Relaxed crystal structures

Li2S2O7 (Pnma), relaxed in r2SCAN:
{"group": "Pnma", "cell": {"a": 13.15, "b": 8.218, "c": 4.865}, "sites": [["Li", "8d", 0.1038, 0.0689, 0.1001], ["S", "4c", 0.2836, 0.25, 0.7777], ["S", "4c", 0.4964, 0.25, 0.8862], ["O", "4c", 0.0553, 0.25, 0.3618], ["O", "4c", 0.1993, 0.25, 0.969], ["O", "4c", 0.3815, 0.25, 0.9997], ["O", "8d", 0.0081, 0.102, 0.7746], ["O", "8d", 0.206, 0.6018, 0.1226]]}

Cs2SO4 (Pnma), relaxed in r2SCAN:
{"group": "Pnma", "cell": {"a": 8.279, "b": 6.259, "c": 10.962}, "sites": [["Cs", "4c", 0.0121, 0.25, 0.1982], ["Cs", "4c", 0.3264, 0.25, 0.9086], ["S", "4c", 0.2587, 0.25, 0.5828], ["O", "4c", 0.2026, 0.25, 0.4536], ["O", "4c", 0.4376, 0.25, 0.5881], ["O", "8d", 0.1949, 0.056, 0.6448]]}
